Relaxed point defects in ZnInAsTe (Pmn21)

Each is one defect in a periodic cell, named by the atoms that it adds and removes. Nearby atoms may have rearranged, and its site needn't be the most stable one. Unless it was free, the lattice is the bulk crystal's, which may come from another functional.

In in place of one Te atom (As12In13Te11Zn12, charge -2, atomic moments summing to 0.5 μB), relaxed in r2SCAN:
48
Lattice="0 8.6461 -6.1155 0 8.6461 6.1155 12.956 0 0" pbc="T T T"
Te 2.105 9.672 -4.761
Te 6.44 9.67 -4.701
Te 10.741 9.716 -4.674
Zn 2.175 7.439 -3.28
Zn 10.793 7.438 -3.263
Zn 6.475 7.447 -3.204
In 2.131 11.999 -3.068
In 6.49 12.04 -3.053
In 10.841 12.031 -3.007
Te 0.009 7.623 -1.706
Te 4.314 7.587 -1.676
Te 8.65 7.589 -1.669
As 4.323 3.099 -1.587
As 4.328 11.851 -1.587
As 8.631 3.139 -1.538
As 12.95 3.173 -1.518
As 0.024 11.822 -1.51
As 8.64 11.852 -1.55
Zn 4.282 1.113 -0.178
Zn 12.823 1.124 -0.214
Zn 0.039 9.809 -0.201
Zn 8.654 9.829 -0.206
Zn 4.339 9.85 -0.233
In 12.94 14.166 -0.196
Zn 8.608 1.158 -0.135
In 4.329 5.207 -0.027
In 0.036 5.311 -0.007
In 8.685 5.255 0.032
In 4.277 13.929 0.039
In 8.667 13.931 0.072
Te 2.223 9.682 1.32
Te 6.496 9.657 1.357
Te 10.8 9.706 1.35
As 2.214 5.466 1.472
As 6.494 5.482 1.47
As 10.833 5.509 1.531
As 2.104 14.071 1.494
As 6.467 14.105 1.513
As 10.844 14.072 1.513
Zn 2.084 7.455 2.879
Zn 6.479 7.451 2.913
Zn 10.786 7.536 2.915
In 2.133 11.97 3.05
In 6.485 11.975 3.059
In 10.806 12.002 3.092
In 0.054 7.763 4.333
Te 4.321 7.574 4.417
Te 8.626 7.609 4.466

In in place of one As atom (As11In13Te12Zn12, charge -2), loosely relaxed in r2SCAN:
48
Lattice="0 8.6461 -6.1155 0 8.6461 6.1155 12.956 0 0" pbc="T T T"
Te 2.192 9.67 -4.804
Te 6.477 9.728 -4.768
Te 10.758 9.67 -4.809
Zn 6.489 7.514 -3.296
Zn 2.193 7.532 -3.206
Zn 10.775 7.532 -3.209
In 2.101 12.05 -3.104
In 10.847 12.039 -3.1
In 6.476 12.031 -2.996
Te 0.005 7.578 -1.672
Te 4.368 7.669 -1.694
Te 8.603 7.668 -1.689
As -0.001 3.148 -1.566
As 4.318 3.172 -1.571
As 8.641 3.176 -1.572
As 4.299 11.841 -1.6
As 8.652 11.846 -1.597
In 0 11.622 -1.485
Zn 4.321 1.147 -0.221
Zn 8.627 1.147 -0.227
Zn 12.954 1.141 -0.21
Zn 4.308 9.875 -0.186
Zn 8.639 9.877 -0.185
In 0.001 5.274 -0.027
In 4.335 5.312 -0.043
In 8.63 5.311 -0.038
Zn 12.953 9.648 0.007
In 0.012 13.882 -0.006
In 4.3 13.894 0.035
In 8.668 13.896 0.039
As 2.196 5.505 1.417
As 10.766 5.501 1.425
Te 6.474 9.704 1.38
As 6.479 5.454 1.466
Te 2.224 9.634 1.466
Te 10.728 9.634 1.466
As 6.483 14.123 1.499
As 2.168 14.186 1.549
As 10.804 14.188 1.542
Zn 6.476 7.449 2.836
Zn 2.176 7.42 2.909
Zn 10.775 7.42 2.911
In 2.15 12.036 3.049
In 10.806 12.04 3.044
In 6.478 12.024 3.07
Te 4.354 7.565 4.434
Te 8.598 7.563 4.434
Te 12.954 7.614 4.419

In in place of one As atom (As11In13Te12Zn12, charge -1, atomic moments summing to 0.5 μB), relaxed in r2SCAN:
48
Lattice="0 8.6461 -6.1155 0 8.6461 6.1155 12.956 0 0" pbc="T T T"
Te 2.198 9.642 -4.832
Te 6.472 9.71 -4.761
Te 10.747 9.663 -4.825
Zn 6.481 7.508 -3.269
Zn 2.219 7.532 -3.209
Zn 10.753 7.554 -3.204
In 2.211 11.914 -3.077
In 6.48 12.035 -3.05
In 10.762 11.977 -3.1
Te 0.012 7.591 -1.69
Te 4.358 7.654 -1.664
Te 8.602 7.668 -1.672
As 4.32 3.175 -1.574
As 8.629 3.176 -1.578
As 12.953 3.161 -1.567
As 4.36 11.829 -1.571
As 8.609 11.848 -1.584
In 12.948 11.723 -1.537
Zn 4.344 1.147 -0.237
Zn 12.944 1.143 -0.218
Zn 8.607 1.152 -0.234
Zn 4.351 9.857 -0.176
Zn 8.61 9.876 -0.187
In 4.308 5.292 -0.017
In 8.63 5.303 -0.038
In 12.954 5.259 0.011
Zn 0.034 9.587 0.008
In 4.303 13.918 0.019
In 8.66 13.927 0.015
In 12.951 13.905 0.074
Te 2.226 9.662 1.443
Te 6.484 9.702 1.406
Te 10.758 9.699 1.408
As 2.171 5.438 1.487
As 6.474 5.468 1.454
As 10.762 5.479 1.453
As 6.481 14.147 1.484
As 2.183 14.189 1.55
As 10.774 14.208 1.556
Zn 6.481 7.449 2.842
Zn 2.158 7.411 2.899
Zn 10.796 7.451 2.868
In 6.474 12.047 3.056
In 2.154 12.055 3.063
In 10.797 12.066 3.06
Te 4.344 7.576 4.41
Te 8.621 7.588 4.402
Te 12.947 7.592 4.421

In in place of one Zn atom (As12In13Te12Zn11, charge +1), relaxed in r2SCAN:
48
Lattice="0 8.6461 -6.1155 0 8.6461 6.1155 12.956 0 0" pbc="T T T"
Te 2.158 9.678 -4.744
Te 6.475 9.678 -4.746
Te 10.793 9.677 -4.744
Zn 2.214 7.469 -3.267
Zn 10.746 7.469 -3.268
Zn 6.481 7.48 -3.247
In 2.226 12.009 -3.095
In 6.476 12 -3.074
In 10.728 12.009 -3.095
Te 0.002 7.495 -1.754
Te 4.33 7.608 -1.69
Te 8.63 7.608 -1.689
As -0.001 11.967 -1.659
As 12.954 3.163 -1.562
As 4.333 11.815 -1.56
As 8.62 11.813 -1.56
As 4.331 3.174 -1.548
As 8.621 3.173 -1.548
Zn 4.319 1.173 -0.178
Zn 8.629 1.172 -0.178
Zn 12.953 1.178 -0.173
Zn 4.357 9.809 -0.213
Zn 8.588 9.808 -0.211
In 12.952 9.829 -0.197
In 4.344 5.29 -0.001
In 8.615 5.289 -0.001
In 4.343 13.925 -0.003
In 8.617 13.923 -0.003
In 0.001 13.99 0.039
In 0.001 5.227 0.051
Te 6.473 9.681 1.382
As 2.18 5.483 1.482
As 6.478 5.484 1.508
As 10.778 5.484 1.483
Te 2.26 9.68 1.451
Te 10.689 9.679 1.452
As 2.181 14.115 1.483
As 6.479 14.121 1.505
As 10.777 14.114 1.484
Zn 2.175 7.426 2.921
Zn 10.789 7.427 2.922
Zn 6.482 7.477 2.884
In 6.476 12.01 3.059
In 2.172 12.058 3.104
In 10.779 12.057 3.104
Te 0.003 7.63 4.431
Te 4.332 7.609 4.445
Te 8.63 7.608 4.445

In in place of one Zn atom (As12In13Te12Zn11, charge -1), relaxed in r2SCAN:
48
Lattice="0 8.6461 -6.1155 0 8.6461 6.1155 12.956 0 0" pbc="T T T"
Te 6.477 9.692 -4.764
Te 2.162 9.728 -4.703
Te 10.793 9.734 -4.702
Zn 2.325 7.466 -3.343
Zn 10.653 7.474 -3.34
Zn 6.49 7.502 -3.234
In 6.477 12.012 -3.101
In 2.116 12.097 -3.026
In 10.84 12.101 -3.027
Te 0.011 6.727 -2.339
Te 4.342 7.652 -1.652
Te 8.635 7.662 -1.644
As 4.334 11.791 -1.623
As 8.621 11.803 -1.621
As 0.001 3.079 -1.47
As 4.315 3.236 -1.512
As 8.627 3.249 -1.499
As 0.001 11.813 -1.521
In 12.909 9.197 -0.436
Zn 4.294 1.219 -0.169
Zn 8.657 1.222 -0.168
Zn 0.001 1.08 -0.148
Zn 4.302 9.872 -0.131
Zn 8.636 9.883 -0.133
In 4.386 13.876 -0.054
In 0.007 13.929 0.013
In 8.594 13.885 -0.046
In 0.003 5.236 0.055
In 4.331 5.331 0.051
In 8.623 5.341 0.062
Te 6.473 9.742 1.395
As 2.253 14.098 1.406
As 10.726 14.101 1.42
As 2.164 5.56 1.522
As 10.797 5.569 1.523
Te 2.234 9.777 1.494
Te 10.685 9.798 1.522
As 6.486 14.134 1.508
As 6.473 5.548 1.552
Zn 2.195 7.56 2.915
Zn 6.476 7.556 2.919
Zn 10.758 7.563 2.918
In 2.134 12.095 3.123
In 6.474 12.052 3.108
In 10.809 12.103 3.147
Te -0.001 7.608 4.422
Te 4.334 7.642 4.477
Te 8.62 7.643 4.477

Te in place of one As atom (As23In24Te25Zn24, charge +1), relaxed in r2SCAN:
96
Lattice="0 8.6461 -12.2311 0 -8.6461 -12.2311 -12.956 8.6461 0" pbc="T T T"
Te -2.167 1.015 -23.101
Zn -10.78 7.458 -21.579
In -2.371 3.373 -21.541
In -6.516 3.368 -21.401
Te -0.002 -1.065 -20.047
Te -8.63 7.604 -20.028
As -8.659 3.177 -19.903
As -4.367 3.168 -19.88
Te -0.001 3.198 -19.905
Zn -4.338 1.153 -18.526
Zn -8.616 9.802 -18.527
Zn 0.001 0.997 -18.414
In -4.342 5.313 -18.357
In 0.001 -3.378 -18.326
In -8.644 5.283 -18.339
Te -6.489 1.044 -16.973
Te -2.188 1.042 -16.953
Te -10.765 9.688 -16.954
As -2.159 -3.165 -16.844
As -10.797 5.481 -16.843
As -6.486 5.479 -16.85
As -2.209 5.491 -16.821
Zn -6.473 -1.166 -15.476
Zn -2.166 -1.176 -15.459
Zn -10.787 7.471 -15.459
Zn -6.481 7.479 -15.476
Zn -2.175 7.497 -15.451
In -10.793 3.369 -15.283
In -6.483 3.368 -15.287
In -2.161 3.369 -15.265
In -10.797 12.015 -15.265
Te -8.623 -1.026 -13.915
Te -4.326 -1.016 -13.917
Te 0.001 -1.023 -13.919
Te -8.629 7.63 -13.916
Te -4.332 7.619 -13.913
As -0.001 -5.47 -13.799
As -8.637 3.175 -13.786
As -4.327 3.18 -13.79
As -0.001 3.179 -13.787
As -8.63 11.826 -13.79
Zn 0 -7.46 -12.42
Zn -8.618 1.175 -12.415
Zn -4.321 1.187 -12.41
Zn 0.001 1.182 -12.412
Zn -8.634 9.833 -12.41
Zn -4.339 9.822 -12.418
In 0 -3.359 -12.248
In -4.343 -3.343 -12.249
In -8.614 5.302 -12.249
In -4.32 5.291 -12.229
In 0 5.293 -12.23
In -8.637 13.938 -12.229
Te -10.79 1.013 -10.869
Te -2.159 1.051 -10.862
Te -10.796 9.696 -10.862
As -2.168 -3.123 -10.766
Te -6.472 1.041 -10.847
As -10.788 5.521 -10.765
Te -6.483 9.689 -10.847
As -6.482 -3.168 -10.73
As -6.475 5.478 -10.731
As -2.159 5.474 -10.741
As -10.797 14.12 -10.741
Zn -6.476 -1.17 -9.352
Zn -2.176 -1.144 -9.354
Zn -10.773 7.5 -9.354
Zn -6.477 7.476 -9.354
Zn -2.178 7.459 -9.351
In -10.588 3.371 -9.309
In -6.441 3.367 -9.171
In -2.152 3.37 -9.17
In -10.806 12.015 -9.17
Te -4.324 -1.014 -7.797
Te -12.953 7.643 -7.825
Te -8.628 7.632 -7.797
Te -4.326 7.602 -7.796
As -8.59 3.17 -7.651
As -4.299 3.178 -7.672
As -0.001 3.178 -7.676
Zn -4.305 1.186 -6.29
Zn 0 1.189 -6.295
Zn -8.649 9.832 -6.29
In -8.613 5.314 -6.125
In -4.312 5.283 -6.107
In 0 -3.139 -5.968
Te -6.466 1.042 -4.742
Te -2.151 1.041 -4.735
Te -10.805 9.688 -4.736
As -10.747 5.492 -4.589
As -6.47 5.48 -4.618
Zn -10.781 7.499 -3.221
In -6.475 3.367 -3.057
In -2.165 3.369 -3.052
Te 0 -1.024 -1.688
As -4.321 3.177 -1.556

As in place of one Te atom (As25In24Te23Zn24, charge -1), relaxed in r2SCAN:
96
Lattice="0 8.6461 -12.2311 0 -8.6461 -12.2311 -12.956 8.6461 0" pbc="T T T"
Te -2.157 1.038 -23.083
Zn -10.792 7.47 -21.579
In -6.477 3.369 -21.397
In -2.134 3.381 -21.405
Te -0.001 -1.031 -20.022
Te -8.621 7.618 -20.03
As -8.645 3.166 -19.915
As -4.309 3.187 -19.915
As 0 3.221 -19.881
Zn -4.324 1.193 -18.531
Zn -0.002 1.204 -18.534
Zn -8.631 9.837 -18.531
In -12.954 5.256 -18.361
In -8.635 5.278 -18.349
In -4.301 5.305 -18.341
Te -6.486 1.038 -16.974
Te -2.162 1.039 -16.975
Te -10.794 9.685 -16.975
As -2.155 -3.172 -16.857
As -10.798 5.473 -16.857
As -6.474 5.471 -16.854
As -2.122 5.489 -16.887
Zn -6.482 -1.178 -15.473
Zn -2.152 -1.173 -15.475
Zn -10.801 7.472 -15.475
Zn -6.473 7.468 -15.471
Zn -2.164 7.475 -15.497
In -10.801 3.344 -15.307
In -6.474 3.363 -15.28
In -2.144 3.392 -15.313
In -10.811 12.038 -15.314
Te -8.639 -1.027 -13.912
Te -4.317 -1.032 -13.918
Te -12.954 7.617 -13.912
Te -8.638 7.617 -13.917
Te -4.316 7.618 -13.911
As -12.954 3.181 -13.794
As -8.644 3.183 -13.794
As -4.301 3.172 -13.803
As -12.954 11.825 -13.798
As -8.653 11.821 -13.804
Zn -12.951 1.184 -12.414
Zn -8.632 1.187 -12.411
Zn -4.286 1.177 -12.409
Zn -12.95 9.836 -12.402
Zn -8.66 9.829 -12.407
Zn -4.315 9.834 -12.411
In -4.295 -3.355 -12.214
In 0.001 -3.363 -12.21
In -8.661 5.293 -12.216
In -4.316 5.283 -12.232
In 0.001 5.295 -12.236
In -8.638 13.931 -12.231
Te -10.792 1.038 -10.851
Te -6.465 1.041 -10.863
Te -6.482 9.686 -10.861
Te -2.146 1.01 -10.843
Te -10.803 9.657 -10.842
As -6.475 -3.166 -10.739
As -2.149 -3.132 -10.712
As -10.805 5.515 -10.711
As -6.48 5.476 -10.742
As -2.158 5.472 -10.734
As -10.797 14.121 -10.733
Zn -6.444 -1.167 -9.351
Zn -6.508 7.473 -9.355
Zn -2.163 7.468 -9.351
Zn -1.959 -1.175 -9.225
In -2.139 3.346 -9.181
In -10.822 3.381 -9.174
In -6.48 3.368 -9.166
Zn -10.991 7.471 -9.224
In -10.816 11.993 -9.18
Te -4.28 -1.035 -7.814
As -12.954 7.627 -7.819
Te -8.672 7.608 -7.817
Te -4.332 7.619 -7.801
As 0 3.123 -7.666
As -8.647 3.187 -7.683
As -4.311 3.169 -7.686
Zn -12.955 9.626 -6.449
In 0 -3.14 -6.274
Zn -4.3 1.164 -6.306
Zn -8.655 9.804 -6.307
In -8.654 5.304 -6.109
In -4.318 5.281 -6.118
Te -2.135 1.029 -4.769
Te -10.819 9.672 -4.77
Te -6.47 1.038 -4.744
As -10.834 5.489 -4.657
As -6.48 5.471 -4.624
Zn -10.793 7.473 -3.264
In -2.153 3.345 -3.074
In -6.48 3.364 -3.05
Te -0.001 -1.025 -1.693
As -4.311 3.183 -1.564

Zn in place of one In atom (As24In23Te24Zn25, charge -1), loosely relaxed in r2SCAN:
96
Lattice="0 8.6461 -12.2311 0 -8.6461 -12.2311 -12.956 8.6461 0" pbc="T T T"
Te -2.151 1.042 -23.089
Zn -10.796 7.475 -21.6
In -2.141 3.429 -21.452
In -6.464 3.368 -21.403
Te -12.955 7.61 -20.034
Te -8.635 7.606 -20.037
As -8.634 3.171 -19.918
As -4.293 3.176 -19.925
As -0.001 3.169 -19.918
Zn -4.3 1.181 -18.538
Zn 0 1.181 -18.529
Zn -8.655 9.826 -18.539
In -4.313 5.28 -18.352
In 0.001 -3.363 -18.339
In -8.647 5.279 -18.344
Te -6.479 1.035 -16.993
Te -2.154 1.022 -16.963
Te -10.801 9.668 -16.964
As -6.477 5.47 -16.861
As -2.16 -3.17 -16.847
As -10.795 5.471 -16.849
As -2.156 5.472 -16.847
Zn -6.47 -1.174 -15.479
Zn -6.486 7.469 -15.478
Zn -2.154 7.476 -15.472
Zn -2.116 -1.184 -15.439
Zn -10.84 7.459 -15.444
In -6.49 3.36 -15.289
In -2.153 3.353 -15.287
In -10.803 11.997 -15.286
In -10.853 3.373 -15.246
Te 0.001 -1.14 -13.858
Te -8.634 -1.029 -13.918
Te -4.316 -1.039 -13.923
Te -8.642 7.605 -13.924
Te -4.322 7.619 -13.918
As 0 3.145 -13.782
As -8.645 3.183 -13.802
As -4.321 3.169 -13.799
As -8.635 11.813 -13.797
As 0 -5.339 -13.698
Zn -0.001 -7.409 -12.451
Zn -0.003 1.106 -12.446
Zn -8.646 1.189 -12.416
Zn -4.313 1.171 -12.417
Zn -8.643 9.814 -12.417
Zn -4.307 9.838 -12.416
In -4.242 -3.364 -12.199
Zn -12.954 5.291 -12.243
In -8.712 5.28 -12.2
In -4.333 5.283 -12.231
In 0.001 5.282 -12.245
In -8.622 13.928 -12.231
Te -10.804 1.038 -10.86
Te -6.478 1.031 -10.859
Te -2.154 1.03 -10.857
Te -10.805 9.675 -10.861
Te -6.475 9.678 -10.86
As -6.452 -3.177 -10.75
As -2.025 -3.173 -10.838
As -10.929 5.468 -10.839
As -6.503 5.468 -10.751
As -2.162 5.473 -10.744
As -10.793 14.116 -10.745
Zn -6.466 -1.187 -9.357
Zn -2.148 -1.232 -9.398
Zn -10.809 7.41 -9.405
Zn -6.493 7.459 -9.359
Zn -2.159 7.478 -9.368
In -10.816 3.424 -9.22
In -6.493 3.367 -9.172
In -2.161 3.354 -9.185
In -10.796 11.996 -9.186
Te -4.301 -1.039 -7.807
Te -12.954 7.61 -7.809
Te -8.659 7.599 -7.81
Te -4.323 7.608 -7.807
As -8.664 3.175 -7.694
As -4.323 3.174 -7.687
As 0 3.173 -7.684
Zn -4.306 1.175 -6.306
Zn 0 1.168 -6.307
Zn -8.653 9.814 -6.311
In 0 -3.367 -6.124
In -8.642 5.278 -6.12
In -4.307 5.281 -6.112
Te -6.48 1.035 -4.759
Te -2.152 1.047 -4.735
Te -10.803 9.691 -4.734
As -10.8 5.468 -4.617
As -6.478 5.472 -4.629
Zn -10.801 7.472 -3.241
In -6.467 3.361 -3.057
In -2.103 3.376 -3.015
Te 0 -1.017 -1.681
As -4.311 3.186 -1.571
